Relaxed structures: Zr2Ta2NbCo

A uniaxial stress strained Zr2Ta2NbCo along [001]. Positive strain is tensile. Indices refer to the conventional cell of the ordered crystal (C2/m). The atoms and the rest of the lattice relaxed, so that the only stress is the imposed one.

Zr2Ta2NbCo (C2/m), -1% uniaxial strain along [001], relaxed in r2SCAN (VASP):
{"group": "C2/m", "cell": {"a": 8.918, "b": 5.594, "c": 5.22, "beta": 121.22}, "sites": [["Co", "2a", 0, 0, 0], ["Nb", "2c", 0, 0, 0.5], ["Ta", "4e", 0.25, 0.25, 0], ["Zr", "4i", 0.1248, 0.5, 0.3752]]}

Zr2Ta2NbCo (C2/m), -1% uniaxial strain along [001], relaxed in PBEsol (VASP):
{"group": "C2/m", "cell": {"a": 8.89, "b": 5.527, "c": 5.189, "beta": 121.72}, "sites": [["Co", "2a", 0, 0, 0], ["Nb", "2c", 0, 0, 0.5], ["Ta", "4e", 0.25, 0.25, 0], ["Zr", "4i", 0.1255, 0.5, 0.3748]]}

Zr2Ta2NbCo (C2/m), +1% uniaxial strain along [001], relaxed in r2SCAN (VASP):
{"group": "C2/m", "cell": {"a": 8.944, "b": 5.563, "c": 5.325, "beta": 122.17}, "sites": [["Co", "2a", 0, 0, 0], ["Nb", "2c", 0, 0, 0.5], ["Ta", "4e", 0.25, 0.25, 0], ["Zr", "4i", 0.1252, 0.5, 0.3753]]}

Zr2Ta2NbCo (C2/m), +1% uniaxial strain along [001], relaxed in PBEsol (VASP):
{"group": "C2/m", "cell": {"a": 8.906, "b": 5.497, "c": 5.294, "beta": 122.62}, "sites": [["Co", "2a", 0, 0, 0], ["Nb", "2c", 0, 0, 0.5], ["Ta", "4e", 0.25, 0.25, 0], ["Zr", "4i", 0.1258, 0.5, 0.3748]]}

Zr2Ta2NbCo (C2/m), +2% uniaxial strain along [001], relaxed in r2SCAN (VASP):
{"group": "C2/m", "cell": {"a": 8.959, "b": 5.548, "c": 5.378, "beta": 122.64}, "sites": [["Co", "2a", 0, 0, 0], ["Nb", "2c", 0, 0, 0.5], ["Ta", "4e", 0.25, 0.25, 0], ["Zr", "4i", 0.1255, 0.5, 0.3753]]}

Zr2Ta2NbCo (C2/m), +2% uniaxial strain along [001], relaxed in PBEsol (VASP):
{"group": "C2/m", "cell": {"a": 8.916, "b": 5.483, "c": 5.346, "beta": 123.07}, "sites": [["Co", "2a", 0, 0, 0], ["Nb", "2c", 0, 0, 0.5], ["Ta", "4e", 0.25, 0.25, 0], ["Zr", "4i", 0.126, 0.5, 0.3748]]}

Zr2Ta2NbCo (C2/m), +2% uniaxial strain along [001], other dimensions held, relaxed in r2SCAN (VASP):
{"group": "C2/m", "cell": {"a": 8.981, "b": 5.579, "c": 5.378, "beta": 122.21}, "sites": [["Co", "2a", 0, 0, 0], ["Nb", "2c", 0, 0, 0.5], ["Ta", "4e", 0.25, 0.25, 0], ["Zr", "4i", 0.1251, 0.5, 0.3753]]}

Zr2Ta2NbCo (C2/m), +2% uniaxial strain along [001], other dimensions held, relaxed in PBEsol (VASP):
{"group": "C2/m", "cell": {"a": 8.948, "b": 5.512, "c": 5.346, "beta": 122.68}, "sites": [["Co", "2a", 0, 0, 0], ["Nb", "2c", 0, 0, 0.5], ["Ta", "4e", 0.25, 0.25, 0], ["Zr", "4i", 0.1257, 0.5, 0.3747]]}
